Relaxed structures from a DFT study of these cases:
- bis(cyclopentadienyl)dimethylhafnium adsorbed on a full inhibitor layer of acetylacetone (enol) (bound by Hacac + OH* → C5H7O2* + H2O; 3.3 per nm²) on amorphous HfO2 with 6.7 OH per nm²
- the reaction [C5H7O2]* + HfCp2Me2 → Me* + [C5H7O2]Hf(C5H5)2Me* (HfCp2Me2 = bis(cyclopentadienyl)dimethylhafnium) at a full inhibitor layer of acetylacetone (enol) (bound by Hacac + OH* → C5H7O2* + H2O; 3.3 per nm²) on amorphous HfO2 with 6.7 OH per nm²
- the reaction O-H* + HfCp2Me2 → O-Hf(C5H5)2Me* + CH4 (HfCp2Me2 = bis(cyclopentadienyl)dimethylhafnium) at a full inhibitor layer of acetylacetone (enol) (bound by Hacac + OH* → C5H7O2* + H2O; 3.3 per nm²) on amorphous HfO2 with 6.7 OH per nm²
- the reaction O-H* + HfCp2Me2 → O-Hf(C5H5)Me2* + CpH (HfCp2Me2 = bis(cyclopentadienyl)dimethylhafnium) at a full inhibitor layer of acetylacetone (enol) (bound by Hacac + OH* → C5H7O2* + H2O; 3.3 per nm²) on amorphous HfO2 with 6.7 OH per nm²
- bis(cyclopentadienyl)dimethylhafnium adsorbed on a full inhibitor layer of acetylacetone (enol) (bound by Hacac + OH* → C5H7O2* + H2O; 3.3 per nm²), less one molecule per cell, on amorphous HfO2 with 6.7 OH per nm²
- the reaction [C5H7O2]* + HfCp2Me2 → Me* + [C5H7O2]Hf(C5H5)2Me* (HfCp2Me2 = bis(cyclopentadienyl)dimethylhafnium) at a full inhibitor layer of acetylacetone (enol) (bound by Hacac + OH* → C5H7O2* + H2O; 3.3 per nm²), less one molecule per cell, on amorphous HfO2 with 6.7 OH per nm²
- the reaction O-H* + HfCp2Me2 → O-Hf(C5H5)2Me* + CH4 (HfCp2Me2 = bis(cyclopentadienyl)dimethylhafnium) at a full inhibitor layer of acetylacetone (enol) (bound by Hacac + OH* → C5H7O2* + H2O; 3.3 per nm²), less one molecule per cell, on amorphous HfO2 with 6.7 OH per nm²
- the reaction O-H* + HfCp2Me2 → O-Hf(C5H5)Me2* + CpH (HfCp2Me2 = bis(cyclopentadienyl)dimethylhafnium) at a full inhibitor layer of acetylacetone (enol) (bound by Hacac + OH* → C5H7O2* + H2O; 3.3 per nm²), less one molecule per cell, on amorphous HfO2 with 6.7 OH per nm²

They can include metastable forms and reference structures, such as a clean host or a free molecule. Learned potentials proposed many of the starting structures, and made any amorphous part.

A slab (C31H50Hf29O67), relaxed in r2SCAN+rVV10 with the first 49 atoms held:
177
Lattice="11.0452 0 0 -0.3012 10.8186 0 0 0 32.5" pbc="T T F"
H 3.936 6.808 6
O 4.147 7.473 6.655
H 0.503 1.544 7.021
H 2.618 3.776 7.005
O 1.034 0.885 7.479
O 1.971 3.436 7.627
H 6.892 8.544 7.691
O 1.544 9.102 7.869
O 9.528 8.735 8.066
Hf 3.057 7.979 8.209
H 4.377 10.627 8.22
O 2.018 6.307 8.3
O 4.565 9.685 8.312
O 6.901 8.257 8.61
Hf -0.088 9.996 8.559
O 10.165 4.413 8.75
Hf 2.333 1.742 8.914
O 4.261 1.958 8.916
Hf 1.026 4.792 8.981
H 6.879 6.044 8.958
O 9.872 0.572 9.287
O 6.962 5.309 9.578
O 7.571 2.533 9.751
Hf 8.725 8.243 9.782
O 1.72 0.124 9.932
Hf 5.617 9.168 10.042
O 1.548 3.061 10.13
Hf 8.717 4.309 10.109
O 3.958 7.954 10.117
Hf 5.618 2.347 10.356
O 9.403 6.454 10.389
O 10.53 9.066 10.431
O 5.564 0.263 10.567
Hf 8.797 1.012 10.78
O 7.66 9.826 10.836
O 0.983 5.385 10.872
O 5.046 4.194 10.951
O 6.887 7.56 10.973
O 9.74 2.813 11.216
Hf 6.206 5.764 11.69
O 1.466 8.172 11.661
Hf 0.733 10.249 11.7
Hf -0.152 6.857 11.828
Hf 0.517 3.438 11.92
O 7.726 4.499 11.956
O 4.279 2.079 12.061
O 6.846 1.814 12.203
Hf 3.387 7.977 12.179
O 5.192 9.052 12.168
O 9.994 0.169 12.221
O 1.026 1.499 12.38
O 4.16 6.14 12.403
O 10.28 5.046 12.564
O 2.805 10.165 12.613
Hf 5.197 0.316 12.686
O 9.4 8.136 12.749
Hf 4.016 3.941 12.78
Hf 7.349 8.692 12.779
O 2.031 4.131 13.199
O 6.862 6.833 13.41
Hf 7.417 3.189 13.617
O 5.76 4.301 13.608
O 6.64 10.448 13.599
O 0.46 9.897 13.711
O 0.427 6.905 13.868
Hf 10.685 1.036 13.954
O 10.923 3.117 14.166
O 8.775 1.701 14.301
O 3.061 8.117 14.325
Hf 10.288 5.163 14.527
O 4.303 0.422 14.569
O 3.707 3.023 14.723
O 8.336 4.698 14.717
Hf 10.093 8.572 14.672
Hf 2.247 10.178 14.686
O 7.932 8.696 14.867
O 1.449 1.169 15.114
Hf 1.766 3.205 15.088
H 4.892 7.216 15.15
Hf 7.895 0.126 15.315
O 6.514 1.955 15.25
O 9.616 10.48 15.307
Hf 7.414 6.593 15.398
O 9.577 6.806 15.516
Hf 1.846 6.96 15.467
O 0.938 5.022 15.647
O 5.506 6.839 15.789
O 0.954 8.653 15.89
Hf 4.746 1.874 16.029
O 5.877 10.236 16.368
H 8.449 2.907 16.718
H 3.983 8.749 16.709
O 3.267 0.299 16.843
H 5.719 4.281 16.927
O 4.823 3.871 16.962
O 7.146 5.124 16.983
O 2.817 6.263 17.038
O 2.426 3.215 17.157
O 8.407 0.388 17.41
O 7.96 7.569 17.378
C 5.725 9.646 17.495
C 4.561 8.746 17.626
H 0.436 10.765 17.557
C 8.361 3.273 17.744
C 8.169 4.741 17.665
H 1.823 2.874 17.828
H 4.932 7.732 17.75
C 2.792 0.24 18.047
H 1.294 9.315 17.977
O 5.365 1.577 18.066
H 7.465 2.791 18.146
C 8.83 7.047 18.122
Hf 3.508 4.885 18.234
C 9.043 5.653 18.238
C 1.188 10.368 18.247
H 9.243 2.965 18.299
H 9.899 8.871 18.316
H 3.93 8.995 18.473
C 7.695 10.673 18.495
C 6.589 9.836 18.57
H 9.905 5.302 18.79
C 9.71 7.975 18.907
C 4.764 1.265 19.133
C 3.467 0.73 19.156
H 10.654 7.501 19.173
H 0.585 1.959 19.277
H 0.847 10.453 19.277
O 5.274 4.593 19.468
O 3.643 6.687 19.512
H 6.399 9.305 19.492
H 9.527 10.808 19.582
C 8.766 0.178 19.735
O 2.276 4.248 19.695
H 9.206 8.28 19.829
H 8.681 1.244 19.951
H 3.018 0.566 20.122
H 9.701 3.662 20.078
H 6.541 1.561 20.266
C 0.281 2.143 20.295
H 7.506 3.791 20.316
C 5.469 1.507 20.427
C 5.931 5.236 20.35
H 1.489 6.975 20.393
C 4.437 7.163 20.374
H 4.578 9.292 20.442
H 8.113 10.434 20.6
C 10.317 3.048 20.711
H 5.129 2.469 20.815
C 5.612 6.521 20.783
H 3.008 8.661 20.931
C 7.074 4.514 21.004
C 4.082 8.49 20.992
H 5.233 0.745 21.17
H 7.84 5.209 21.347
H 10.104 6.221 21.273
C 0.832 1.557 21.445
Hf 1.396 4.074 21.418
C 1.258 6.566 21.364
H 1.638 0.844 21.488
H 6.236 6.991 21.532
C -0.012 6.133 21.816
H 6.699 3.965 21.874
H 4.407 8.548 22.031
C 10.208 2.955 22.119
H 3.454 2.271 22.221
H 3.267 6.392 22.318
C 2.2 6.254 22.366
H 3.98 3.932 22.532
C 0.147 2.068 22.577
C 3.13 3.241 22.602
H 9.506 3.5 22.727
C 0.149 5.608 23.124
C 1.511 5.665 23.453
H 0.356 1.816 23.606
H 2.915 3.105 23.667
H 10.412 5.22 23.756
H 1.961 5.314 24.369

A slab (C20H38Hf28O67), relaxed in r2SCAN+rVV10 with the first 49 atoms held:
153
Lattice="11.0452 0 0 -0.3012 10.8186 0 0 0 30" pbc="T T F"
H 3.936 6.808 6
O 4.147 7.473 6.655
H 0.503 1.544 7.021
H 2.618 3.776 7.005
O 1.034 0.885 7.479
O 1.971 3.436 7.627
H 6.892 8.544 7.691
O 1.544 9.102 7.87
O 9.528 8.735 8.066
Hf 3.057 7.979 8.209
H 4.377 10.627 8.22
O 2.018 6.307 8.3
O 4.565 9.685 8.312
O 6.901 8.257 8.61
Hf -0.088 9.996 8.559
O 10.165 4.413 8.75
Hf 2.333 1.742 8.914
O 4.261 1.958 8.916
Hf 1.026 4.792 8.981
H 6.879 6.044 8.958
O 9.872 0.572 9.287
O 6.962 5.309 9.578
O 7.571 2.533 9.751
Hf 8.725 8.243 9.782
O 1.72 0.124 9.932
Hf 5.617 9.168 10.042
O 1.548 3.061 10.13
Hf 8.717 4.309 10.109
O 3.958 7.954 10.117
Hf 5.618 2.347 10.356
O 9.403 6.454 10.389
O 10.53 9.066 10.431
O 5.564 0.263 10.567
Hf 8.797 1.012 10.78
O 7.66 9.826 10.836
O 0.983 5.385 10.872
O 5.046 4.194 10.951
O 6.887 7.56 10.973
O 9.74 2.813 11.216
Hf 6.206 5.764 11.69
O 1.466 8.172 11.661
Hf 0.733 10.249 11.7
Hf -0.152 6.857 11.828
Hf 0.517 3.438 11.92
O 7.726 4.499 11.956
O 4.279 2.079 12.061
O 6.846 1.814 12.203
Hf 3.387 7.977 12.179
O 5.192 9.052 12.168
O 9.988 0.181 12.236
O 1.02 1.501 12.362
O 4.182 6.152 12.369
O 10.279 5.048 12.576
O 2.797 10.193 12.606
Hf 5.177 0.314 12.689
Hf 4.037 3.958 12.791
O 9.398 8.115 12.778
Hf 7.346 8.694 12.787
O 2.043 4.135 13.15
O 6.781 6.866 13.497
Hf 7.41 3.177 13.602
O 5.778 4.328 13.608
O 6.666 10.448 13.593
O 0.44 9.907 13.706
O 0.407 6.864 13.891
Hf 10.733 1.07 13.964
O -0.069 3.152 14.16
O 8.819 1.754 14.297
O 3.01 8.119 14.274
O 4.382 0.21 14.643
O 3.782 2.812 14.569
Hf 10.248 5.131 14.552
O 8.286 4.754 14.716
Hf 10.11 8.597 14.698
Hf 2.222 10.129 14.703
O 7.935 8.695 14.879
Hf 1.863 3.336 15.033
O 1.503 1.235 15.082
O 6.508 1.864 15.152
Hf 7.904 0.192 15.289
O 3.219 5.31 15.3
H 4.962 6.717 15.258
O 9.617 10.501 15.321
Hf 7.504 6.643 15.438
Hf 1.843 6.862 15.369
O 9.568 6.813 15.577
O 0.777 4.984 15.826
O 0.955 8.661 15.842
Hf 4.712 1.764 15.969
O 5.465 6.507 16.064
O 6.086 10.316 16.63
O 5.439 3.706 16.748
H 6.375 3.991 16.705
O 3.149 0.194 16.854
O 2.976 3.139 16.896
Hf 4.066 5.139 17.07
O 7.533 5.177 17.076
H 0.473 0.315 17.345
O 8.575 0.886 17.341
O 2.773 6.884 17.281
O 7.897 7.798 17.357
H 4.065 9.279 17.662
H 0.82 9.574 17.692
H 2.57 2.951 17.752
H 5.28 8.05 17.936
C 6.039 9.989 17.869
C 2.498 0.342 17.958
H 2.637 7.498 18.003
C 0.827 10.606 18.049
O 5.094 1.577 18.136
H 8.598 3.04 18.205
C 8.132 5.084 18.191
C 4.954 9.047 18.242
C 8.686 7.444 18.28
H 9.575 9.38 18.316
C 8.292 0.497 18.512
C 8.078 3.753 18.847
O 5.254 5.883 18.783
C 8.832 6.138 18.754
C 6.935 10.454 18.822
H 7.041 3.408 18.9
O 2.901 4.636 18.876
C 9.507 8.504 18.955
C 3.03 0.986 19.079
C 4.331 1.508 19.136
H 0.432 10.685 19.058
H 10.507 8.121 19.164
H 9.963 1.611 19.286
H 4.738 9.055 19.311
H 9.435 5.967 19.637
C 9.166 0.968 19.651
H 8.53 3.764 19.838
H 9.05 8.79 19.906
H 6.796 10.152 19.853
H 2.426 1.006 19.976
C 2.769 5.192 20.011
C 4.977 6.248 19.962
H 0.657 5.159 20.115
H 6.602 7.618 20.101
H 9.604 0.108 20.16
H 4.994 3.121 20.339
H 8.571 1.507 20.39
C 4.875 2.036 20.431
H 5.869 1.614 20.593
C 3.732 6.027 20.578
C 1.503 4.868 20.745
C 6.076 6.91 20.741
H 1.435 3.786 20.88
H 6.806 6.148 21.027
H 4.231 1.819 21.281
H 3.566 6.416 21.573
H 5.705 7.401 21.64
H 1.434 5.364 21.711

A slab (C32H54Hf29O67), relaxed in r2SCAN+rVV10 with the first 49 atoms held:
182
Lattice="11.0452 0 0 -0.3012 10.8186 0 0 0 32.5" pbc="T T F"
H 3.936 6.808 6
O 4.147 7.473 6.655
H 0.503 1.544 7.021
H 2.618 3.776 7.005
O 1.034 0.885 7.479
O 1.971 3.436 7.627
H 6.892 8.544 7.691
O 1.544 9.102 7.869
O 9.528 8.735 8.066
Hf 3.057 7.979 8.209
H 4.377 10.627 8.22
O 2.018 6.307 8.3
O 4.565 9.685 8.312
O 6.901 8.257 8.61
Hf -0.088 9.996 8.559
O 10.165 4.413 8.75
Hf 2.333 1.742 8.914
O 4.261 1.958 8.916
Hf 1.026 4.792 8.981
H 6.879 6.044 8.958
O 9.872 0.572 9.287
O 6.962 5.309 9.578
O 7.571 2.533 9.751
Hf 8.725 8.243 9.782
O 1.72 0.124 9.932
Hf 5.617 9.168 10.042
O 1.548 3.061 10.13
Hf 8.717 4.309 10.109
O 3.958 7.954 10.117
Hf 5.618 2.347 10.356
O 9.403 6.454 10.389
O 10.53 9.066 10.431
O 5.564 0.263 10.567
Hf 8.797 1.012 10.78
O 7.66 9.826 10.836
O 0.983 5.385 10.872
O 5.046 4.194 10.951
O 6.887 7.56 10.973
O 9.74 2.813 11.216
Hf 6.206 5.764 11.69
O 1.466 8.172 11.661
Hf 0.733 10.249 11.7
Hf -0.152 6.857 11.828
Hf 0.517 3.438 11.92
O 7.726 4.499 11.956
O 4.279 2.079 12.061
O 6.846 1.814 12.203
Hf 3.387 7.977 12.179
O 5.192 9.052 12.168
O 9.984 0.183 12.24
O 1.018 1.5 12.36
O 4.181 6.15 12.37
O 10.272 5.045 12.559
O 2.796 10.188 12.602
Hf 5.173 0.311 12.69
Hf 4.04 3.957 12.79
O 9.394 8.116 12.781
Hf 7.342 8.689 12.796
O 2.047 4.136 13.154
O 6.777 6.867 13.512
Hf 7.405 3.177 13.604
O 5.777 4.333 13.61
O 6.661 10.446 13.597
O 0.435 9.913 13.707
O 0.412 6.852 13.882
Hf 10.727 1.073 13.965
O -0.071 3.156 14.152
O 8.811 1.755 14.311
O 3.012 8.116 14.273
Hf 10.247 5.134 14.528
O 4.366 0.217 14.639
O 3.794 2.815 14.576
O 8.285 4.759 14.695
Hf 10.114 8.599 14.698
Hf 2.217 10.11 14.703
O 7.933 8.692 14.902
Hf 1.869 3.333 15.033
O 1.494 1.244 15.077
O 6.492 1.875 15.158
Hf 7.893 0.191 15.297
O 3.229 5.279 15.346
H 5.014 6.564 15.333
O 9.61 10.506 15.333
Hf 1.861 6.841 15.367
Hf 7.512 6.639 15.457
O 9.567 6.814 15.554
O 0.773 4.978 15.816
O 0.945 8.639 15.826
Hf 4.7 1.75 15.976
O 5.526 6.441 16.152
O 6.005 10.267 16.553
H 6.401 3.913 16.744
O 3.084 0.118 16.825
O 2.983 3.09 16.904
O 5.467 3.673 16.864
O 7.808 5.129 17.13
H 0.386 0.226 17.204
Hf 4.035 5.098 17.152
H 10.44 3.841 17.294
O 2.781 6.893 17.262
H 4.09 8.934 17.346
O 8.413 0.874 17.353
O 7.865 7.762 17.431
H 2.591 2.823 17.744
H 8.962 2.967 17.725
H 0.694 9.506 17.705
C 8.869 5.113 17.835
C 5.904 9.931 17.783
C 2.392 0.267 17.9
C 9.591 3.813 17.989
C 0.706 10.566 17.969
H 2.507 7.364 18.05
C 4.831 8.977 18.135
O 4.995 1.5 18.171
H 5.285 7.988 18.212
C 8.8 7.513 18.25
C 9.388 6.256 18.436
H 9.447 9.526 18.45
C 8.063 0.508 18.52
H 1.713 4.684 18.709
C 6.742 10.424 18.779
O 5.257 5.938 18.922
C 2.907 0.884 19.043
H 10.024 3.698 18.985
H 0.282 10.728 18.957
H 6.456 3.675 19.067
C 2.757 4.715 19.055
H 10.276 6.172 19.051
C 9.335 8.645 19.076
H 4.375 9.207 19.101
C 4.224 1.35 19.152
H 9.855 1.262 19.427
H 10.291 8.386 19.528
H 2.932 3.799 19.637
C 8.811 1.095 19.689
H 2.837 5.554 19.748
C 6.159 5.706 19.734
H 6.549 10.117 19.798
H 2.276 0.912 19.921
H 8.378 2.065 19.948
C 6.764 4.341 19.871
H 7.849 4.424 19.917
H 8.617 8.893 19.862
H 1.631 6.956 20.294
H 1.699 8.721 20.427
C 4.75 1.714 20.511
H 8.743 0.447 20.564
H 5.808 1.455 20.571
H 4.659 2.794 20.634
C 6.697 6.694 20.653
H 6.448 3.937 20.838
H 7.754 6.567 20.853
C 1.582 7.791 20.997
H 4.188 1.242 21.313
H 4.19 4.981 21.381
C 6.076 7.662 21.374
H 0.566 7.8 21.407
O 4.777 7.888 21.4
H 1.578 5.076 21.826
H 2.228 10.637 21.766
H 6.734 9.585 22.027
C 3.73 5.264 22.314
H 7.939 8.305 22.254
C 6.876 8.535 22.298
C 2.34 5.336 22.543
Hf 3.171 7.708 22.573
C 2.506 10.159 22.691
H 4.7 10.464 22.773
C 3.805 10.065 23.222
H 6.523 8.42 23.328
H 0.56 9.361 23.422
C 4.395 5.706 23.481
H 5.465 5.789 23.604
C 1.623 9.473 23.564
C 2.141 5.828 23.857
H 1.187 5.999 24.333
C 3.414 6.044 24.439
C 3.741 9.291 24.406
C 2.38 8.956 24.63
H 4.571 9.043 25.052
H 3.605 6.413 25.435
H 1.997 8.383 25.459

A slab (C32H54Hf29O67), relaxed in r2SCAN+rVV10 with the first 49 atoms held:
182
Lattice="11.0452 0 0 -0.3012 10.8186 0 0 0 32.5" pbc="T T F"
H 3.936 6.808 6
O 4.147 7.473 6.655
H 0.503 1.544 7.021
H 2.618 3.776 7.005
O 1.034 0.885 7.479
O 1.971 3.436 7.627
H 6.892 8.544 7.691
O 1.544 9.102 7.87
O 9.528 8.735 8.066
Hf 3.057 7.979 8.209
H 4.377 10.627 8.22
O 2.018 6.307 8.3
O 4.565 9.685 8.312
O 6.901 8.257 8.61
Hf -0.088 9.996 8.559
O 10.165 4.413 8.75
Hf 2.333 1.742 8.914
O 4.261 1.958 8.916
Hf 1.026 4.792 8.981
H 6.879 6.044 8.958
O 9.872 0.572 9.287
O 6.962 5.309 9.578
O 7.571 2.533 9.751
Hf 8.725 8.243 9.782
O 1.72 0.124 9.932
Hf 5.617 9.168 10.042
O 1.548 3.061 10.13
Hf 8.717 4.309 10.109
O 3.958 7.954 10.117
Hf 5.618 2.347 10.356
O 9.403 6.454 10.389
O 10.53 9.066 10.431
O 5.564 0.263 10.567
Hf 8.797 1.012 10.78
O 7.66 9.826 10.836
O 0.983 5.385 10.872
O 5.046 4.194 10.951
O 6.887 7.56 10.973
O 9.74 2.813 11.216
Hf 6.206 5.764 11.69
O 1.466 8.172 11.661
Hf 0.733 10.249 11.7
Hf -0.152 6.857 11.828
Hf 0.517 3.438 11.92
O 7.726 4.499 11.956
O 4.279 2.079 12.061
O 6.846 1.814 12.203
Hf 3.387 7.977 12.179
O 5.192 9.052 12.168
O 9.982 0.181 12.241
O 1.011 1.502 12.36
O 4.198 6.157 12.362
O 10.261 5.045 12.599
O 2.793 10.186 12.602
Hf 5.17 0.314 12.693
Hf 4.031 3.963 12.806
O 9.418 8.129 12.77
Hf 7.373 8.718 12.751
O 2.033 4.12 13.145
O 6.85 6.861 13.455
Hf 7.413 3.164 13.59
O 5.784 4.33 13.624
O 6.675 10.45 13.561
O 0.445 9.909 13.705
O 0.4 6.854 13.895
Hf 10.742 1.078 13.974
O -0.065 3.157 14.195
O 8.821 1.764 14.288
O 3.052 8.103 14.276
O 3.751 2.751 14.53
O 4.394 0.146 14.642
Hf 10.223 5.123 14.578
Hf 10.136 8.603 14.698
Hf 2.221 10.104 14.714
O 7.94 8.724 14.845
O 8.243 4.735 14.879
O 1.511 1.228 15.087
O 6.479 1.804 15.095
Hf 1.881 3.349 15.063
H 4.827 7.412 15.143
O 3.262 5.274 15.175
Hf 7.898 0.189 15.272
O 9.622 10.504 15.318
Hf 7.485 6.737 15.385
Hf 1.869 6.812 15.363
O 9.538 6.829 15.57
O 0.777 5.008 15.826
O 5.393 6.994 15.818
O 0.974 8.634 15.824
Hf 4.657 1.719 15.951
H 6.42 3.666 16.246
O 5.492 3.618 16.493
O 6.147 10.269 16.671
O 3.159 0.143 16.837
Hf 4.48 5.354 16.755
O 3.028 3.181 16.9
H 0.492 0.301 17.198
O 6.815 5.657 17.197
O 2.869 6.79 17.194
O 8.56 1.035 17.25
O 8.004 7.992 17.339
H 0.776 9.578 17.746
H 2.687 2.975 17.777
C 2.481 0.328 17.924
H 8.098 3.268 17.855
H 4.21 9.16 17.869
C 6.163 10.001 17.925
H 2.703 7.239 18.031
C 0.79 10.643 17.984
O 5.084 1.566 18.121
C 7.607 5.283 18.166
H 5.51 8.024 18.183
C 8.586 7.517 18.339
C 8.348 0.666 18.443
C 5.144 9.03 18.414
H 6.553 3.477 18.637
C 7.567 3.868 18.605
H 9.673 9.326 18.627
C 8.496 6.161 18.738
C 7.063 10.567 18.82
H 0.652 0.021 18.958
C 3.018 0.953 19.049
C 4.264 5.107 19.016
C 4.349 1.399 19.129
H 9.922 1.967 19.122
C 9.434 8.424 19.182
H 3.205 4.948 19.254
H 4.82 4.258 19.426
C 9.224 1.238 19.53
H 9.123 5.81 19.547
H 10.348 7.911 19.486
H 4.974 9.102 19.488
H 8.071 3.751 19.562
H 4.573 5.997 19.582
H 1.311 8.046 19.584
H 2.414 0.968 19.947
H 2.873 7.238 19.861
H 6.979 10.307 19.868
H 9.784 0.432 20.011
H 0.944 5.75 19.991
H 8.891 8.702 20.092
H 2.717 8.981 20.093
C 2.204 8.024 20.217
H 8.618 1.701 20.311
H 5.84 2.254 20.414
C 4.944 1.643 20.489
H 5.219 0.678 20.927
H 6.248 6.709 20.934
H 0.333 9.867 20.903
C 0.941 5.663 21.067
H 4.219 2.116 21.153
H 6.458 8.383 21.404
H 2.903 4.701 21.474
H 10.047 6.585 21.634
C 6.355 7.369 21.799
C 1.969 5.091 21.854
C -0.077 6.109 21.934
C 0.646 9.719 21.924
H 2.69 10.607 21.942
O 4.032 7.619 22.061
H 7.253 7.099 22.353
Hf 1.896 7.571 22.45
C 1.89 10.12 22.477
C 5.117 7.293 22.642
H 9.967 8.652 22.829
C -0.087 9.065 22.932
C 1.565 5.151 23.202
C 0.317 5.805 23.266
C 1.922 9.707 23.818
H 2.139 4.814 24.049
C 5.198 6.899 23.979
C 0.713 9.025 24.102
H 10.799 6.012 24.164
H 6.162 6.642 24.395
O 2.903 7.18 24.421
H 2.753 9.821 24.495
C 4.073 6.899 24.812
H 0.449 8.573 25.045
C 4.214 6.56 26.269
H 3.583 5.699 26.5
H 5.243 6.34 26.55
H 3.843 7.394 26.87

A slab (C20H38Hf28O67), relaxed in r2SCAN+rVV10 with the first 49 atoms held:
153
Lattice="11.0452 0 0 -0.3012 10.8186 0 0 0 30" pbc="T T F"
H 3.936 6.808 6
O 4.147 7.473 6.655
H 0.503 1.544 7.021
H 2.618 3.776 7.005
O 1.034 0.885 7.479
O 1.971 3.436 7.627
H 6.892 8.544 7.691
O 1.544 9.102 7.87
O 9.528 8.735 8.066
Hf 3.057 7.979 8.209
H 4.377 10.627 8.22
O 2.018 6.307 8.3
O 4.565 9.685 8.312
O 6.901 8.257 8.61
Hf -0.088 9.996 8.559
O 10.165 4.413 8.75
Hf 2.333 1.742 8.914
O 4.261 1.958 8.916
Hf 1.026 4.792 8.981
H 6.879 6.044 8.958
O 9.872 0.572 9.287
O 6.962 5.309 9.578
O 7.571 2.533 9.751
Hf 8.725 8.243 9.782
O 1.72 0.124 9.932
Hf 5.617 9.168 10.042
O 1.548 3.061 10.13
Hf 8.717 4.309 10.109
O 3.958 7.954 10.117
Hf 5.618 2.347 10.356
O 9.403 6.454 10.389
O 10.53 9.066 10.431
O 5.564 0.263 10.567
Hf 8.797 1.012 10.78
O 7.66 9.826 10.836
O 0.983 5.385 10.872
O 5.046 4.194 10.951
O 6.887 7.56 10.973
O 9.74 2.813 11.216
Hf 6.206 5.764 11.69
O 1.466 8.172 11.661
Hf 0.733 10.249 11.7
Hf -0.152 6.857 11.828
Hf 0.517 3.438 11.92
O 7.726 4.499 11.956
O 4.279 2.079 12.061
O 6.846 1.814 12.203
Hf 3.387 7.977 12.179
O 5.192 9.052 12.168
O 9.98 0.178 12.242
O 1.009 1.499 12.363
O 4.199 6.156 12.354
O 10.262 5.045 12.595
O 2.792 10.185 12.6
Hf 5.174 0.314 12.687
Hf 4.036 3.968 12.818
O 9.419 8.125 12.772
Hf 7.369 8.715 12.752
O 2.035 4.093 13.146
O 6.834 6.864 13.463
Hf 7.428 3.164 13.585
O 5.794 4.315 13.627
O 6.674 10.448 13.559
O 0.448 9.914 13.706
O 0.412 6.852 13.889
Hf 10.74 1.074 13.977
O -0.077 3.152 14.19
O 8.819 1.746 14.29
O 3.065 8.122 14.287
O 4.397 0.153 14.632
O 3.755 2.753 14.569
Hf 10.232 5.12 14.571
Hf 10.14 8.604 14.693
Hf 2.229 10.104 14.708
O 7.941 8.726 14.844
O 8.254 4.73 14.863
O 1.505 1.236 15.104
O 6.494 1.79 15.1
Hf 1.877 3.327 15.06
O 3.324 5.34 15.056
H 4.84 7.343 15.126
Hf 7.903 0.166 15.274
O 9.631 10.497 15.328
Hf 7.489 6.725 15.393
Hf 1.872 6.815 15.353
O 9.544 6.826 15.554
O 0.807 5.009 15.791
O 5.367 6.941 15.841
O 0.987 8.637 15.811
Hf 4.702 1.702 15.956
H 6.422 3.725 16.274
O 5.489 3.626 16.484
O 6.101 10.252 16.643
Hf 4.391 5.306 16.719
O 3.189 0.185 16.843
O 3.011 3.398 16.925
O 6.895 5.609 17.167
H 0.539 0.142 17.331
O 8.515 0.983 17.259
O 2.729 6.594 17.277
O 7.995 7.967 17.311
H 4.176 9.047 17.742
H 2.538 3.482 17.768
H 0.967 9.462 17.821
H 7.986 3.188 17.931
C 6.105 9.958 17.893
C 2.554 0.312 17.965
H 2.236 6.109 17.97
O 5.115 1.623 18.102
C 7.685 5.263 18.14
C 0.909 10.521 18.079
H 5.484 7.979 18.203
C 8.672 7.485 18.252
C 8.302 0.592 18.445
C 5.073 8.982 18.354
H 9.711 9.326 18.453
C 7.559 3.881 18.666
C 8.62 6.132 18.653
H 6.514 3.597 18.773
O 4.509 5.265 18.82
C 7.013 10.489 18.804
O 1.654 4.722 19.017
C 9.587 8.402 19.008
C 3.093 0.95 19.079
C 4.382 1.491 19.122
H 9.874 1.889 19.117
H 0.503 10.659 19.078
H 10.557 7.921 19.153
H 9.278 5.791 19.441
H 4.828 9.108 19.409
C 9.189 1.15 19.53
H 8.098 3.768 19.604
H 6.928 10.198 19.843
H 9.766 0.339 19.981
H 2.509 0.943 19.988
H 9.172 8.626 19.995
C 4.314 5.569 20.052
C 1.887 4.938 20.222
H 5.996 6.871 20.215
H 8.595 1.599 20.328
C 4.954 1.947 20.431
H 4.993 3.04 20.433
H 5.978 1.579 20.518
C 3.125 5.415 20.746
H 0.101 3.938 20.837
H 6.273 5.26 20.833
C 5.532 6.063 20.783
C 0.758 4.723 21.209
H 4.359 1.62 21.282
H 0.172 5.645 21.272
H 3.152 5.645 21.803
H 5.305 6.401 21.793
H 1.11 4.483 22.212
